Relaxed structures from a DFT study of Te on Ir's site in Ir (Fm-3m)

They can include metastable forms and reference structures, such as a clean host or a free molecule. Learned potentials proposed many of the starting structures, and made any amorphous part.

A periodic cell (Ir215Te), relaxed in r2SCAN:
216
Lattice="0 11.5368 11.5368 11.5368 0 11.5368 11.5368 11.5368 0" pbc="T T T"
Te 0 0 0
Ir 1.955 1.955 0
Ir 3.864 3.864 0
Ir 5.768 5.768 0
Ir 7.672 7.672 0
Ir 9.581 9.581 0
Ir 3.852 1.927 1.927
Ir 5.771 3.845 1.925
Ir 1.927 3.852 1.927
Ir 3.845 5.771 1.925
Ir 7.692 5.766 1.925
Ir 5.766 7.692 1.925
Ir 9.61 7.685 1.927
Ir 7.685 9.61 1.927
Ir 1.955 0 1.955
Ir 0 1.955 1.955
Ir 11.537 9.581 1.955
Ir 9.581 11.537 1.955
Ir 5.771 1.925 3.845
Ir 3.847 3.847 3.847
Ir 7.691 3.846 3.846
Ir 1.925 5.771 3.845
Ir 5.768 5.768 3.847
Ir 9.612 5.766 3.845
Ir 3.846 7.691 3.846
Ir 7.69 7.69 3.847
Ir 5.766 9.612 3.845
Ir 11.537 11.537 3.844
Ir 3.864 0 3.864
Ir 1.927 1.927 3.852
Ir 0 3.864 3.864
Ir 11.537 7.672 3.864
Ir 9.61 9.61 3.852
Ir 7.672 11.537 3.864
Ir 5.768 0 5.768
Ir 3.845 1.925 5.771
Ir 7.692 1.925 5.766
Ir 1.925 3.845 5.771
Ir 5.768 3.847 5.768
Ir 9.612 3.845 5.766
Ir 0 5.768 5.768
Ir 3.847 5.768 5.768
Ir 7.69 5.768 5.768
Ir 11.537 5.768 5.768
Ir 1.925 7.692 5.766
Ir 5.768 7.69 5.768
Ir 9.612 7.692 5.771
Ir 13.462 7.692 5.771
Ir 3.845 9.612 5.766
Ir 7.692 9.612 5.771
Ir 11.537 9.614 5.769
Ir 15.382 9.612 5.771
Ir 5.768 11.537 5.768
Ir 9.614 11.537 5.769
Ir 13.459 11.537 5.769
Ir 7.692 13.462 5.771
Ir 11.537 13.459 5.769
Ir 9.612 15.382 5.771
Ir 7.672 0 7.672
Ir 5.766 1.925 7.692
Ir 9.61 1.927 7.685
Ir 3.846 3.846 7.691
Ir 7.69 3.847 7.69
Ir 11.537 3.864 7.672
Ir 1.925 5.766 7.692
Ir 5.768 5.768 7.69
Ir 9.612 5.771 7.692
Ir 13.462 5.771 7.692
Ir 0 7.672 7.672
Ir 3.847 7.69 7.69
Ir 7.691 7.691 7.691
Ir 11.537 7.692 7.692
Ir 15.383 7.691 7.691
Ir 1.927 9.61 7.685
Ir 5.771 9.612 7.692
Ir 9.614 9.614 7.692
Ir 13.459 9.614 7.692
Ir 17.303 9.612 7.692
Ir 3.864 11.537 7.672
Ir 7.692 11.537 7.692
Ir 11.537 11.537 7.693
Ir 15.381 11.537 7.692
Ir 5.771 13.462 7.692
Ir 9.614 13.459 7.692
Ir 13.459 13.459 7.692
Ir 7.691 15.383 7.691
Ir 11.537 15.381 7.692
Ir 9.612 17.303 7.692
Ir 9.581 0 9.581
Ir 7.685 1.927 9.61
Ir 11.537 1.955 9.581
Ir 5.766 3.845 9.612
Ir 9.61 3.852 9.61
Ir 3.845 5.766 9.612
Ir 7.692 5.771 9.612
Ir 11.537 5.769 9.614
Ir 15.382 5.771 9.612
Ir 1.927 7.685 9.61
Ir 5.771 7.692 9.612
Ir 9.614 7.692 9.614
Ir 13.459 7.692 9.614
Ir 17.303 7.692 9.612
Ir 0 9.581 9.581
Ir 3.852 9.61 9.61
Ir 7.692 9.614 9.614
Ir 11.537 9.614 9.614
Ir 15.382 9.614 9.614
Ir 1.955 11.537 9.581
Ir 5.769 11.537 9.614
Ir 9.614 11.537 9.614
Ir 13.459 11.537 9.614
Ir 17.304 11.537 9.614
Ir 7.692 13.459 9.614
Ir 11.537 13.459 9.614
Ir 15.382 13.459 9.614
Ir 5.771 15.382 9.612
Ir 9.614 15.382 9.614
Ir 13.459 15.382 9.614
Ir 7.692 17.303 9.612
Ir 11.537 17.304 9.614
Ir 9.581 1.955 11.537
Ir 11.537 3.844 11.537
Ir 7.672 3.864 11.537
Ir 5.768 5.768 11.537
Ir 9.614 5.769 11.537
Ir 13.459 5.769 11.537
Ir 3.864 7.672 11.537
Ir 7.692 7.692 11.537
Ir 11.537 7.693 11.537
Ir 15.381 7.692 11.537
Ir 1.955 9.581 11.537
Ir 5.769 9.614 11.537
Ir 9.614 9.614 11.537
Ir 13.459 9.614 11.537
Ir 17.304 9.614 11.537
Ir 3.844 11.537 11.537
Ir 7.693 11.537 11.537
Ir 11.537 11.537 11.537
Ir 15.381 11.537 11.537
Ir 19.229 11.537 11.537
Ir 5.769 13.459 11.537
Ir 9.614 13.459 11.537
Ir 13.459 13.459 11.537
Ir 17.304 13.459 11.537
Ir 7.692 15.381 11.537
Ir 11.537 15.381 11.537
Ir 15.381 15.381 11.537
Ir 9.614 17.304 11.537
Ir 13.459 17.304 11.537
Ir 11.537 19.229 11.537
Ir 7.692 5.771 13.462
Ir 11.537 5.769 13.459
Ir 5.771 7.692 13.462
Ir 9.614 7.692 13.459
Ir 13.459 7.692 13.459
Ir 7.692 9.614 13.459
Ir 11.537 9.614 13.459
Ir 15.382 9.614 13.459
Ir 5.769 11.537 13.459
Ir 9.614 11.537 13.459
Ir 13.459 11.537 13.459
Ir 17.304 11.537 13.459
Ir 7.692 13.459 13.459
Ir 11.537 13.459 13.459
Ir 15.382 13.459 13.459
Ir 19.222 13.464 13.464
Ir 9.614 15.382 13.459
Ir 13.459 15.382 13.459
Ir 17.303 15.382 13.462
Ir 21.146 15.389 13.464
Ir 11.537 17.304 13.459
Ir 15.382 17.303 13.462
Ir 13.464 19.222 13.464
Ir 15.389 21.146 13.464
Ir 9.612 5.771 15.382
Ir 7.691 7.691 15.383
Ir 11.537 7.692 15.381
Ir 5.771 9.612 15.382
Ir 9.614 9.614 15.382
Ir 13.459 9.614 15.382
Ir 7.692 11.537 15.381
Ir 11.537 11.537 15.381
Ir 15.381 11.537 15.381
Ir 9.614 13.459 15.382
Ir 13.459 13.459 15.382
Ir 17.303 13.462 15.382
Ir 21.146 13.464 15.389
Ir 11.537 15.381 15.381
Ir 15.383 15.383 15.383
Ir 19.227 15.383 15.383
Ir 13.462 17.303 15.382
Ir 17.305 17.305 15.383
Ir 15.383 19.227 15.383
Ir 13.464 21.146 15.389
Ir 9.612 7.692 17.303
Ir 7.692 9.612 17.303
Ir 11.537 9.614 17.304
Ir 9.614 11.537 17.304
Ir 13.459 11.537 17.304
Ir 11.537 13.459 17.304
Ir 15.382 13.462 17.303
Ir 13.462 15.382 17.303
Ir 17.305 15.383 17.305
Ir 15.383 17.305 17.305
Ir 19.227 17.305 17.305
Ir 17.305 19.227 17.305
Ir 11.537 11.537 19.229
Ir 13.464 13.464 19.222
Ir 15.383 15.383 19.227
Ir 17.305 17.305 19.227
Ir 19.227 19.227 19.227
Ir 21.146 21.146 19.222
Ir 15.389 13.464 21.146
Ir 13.464 15.389 21.146
Ir 21.146 19.222 21.146
Ir 19.222 21.146 21.146
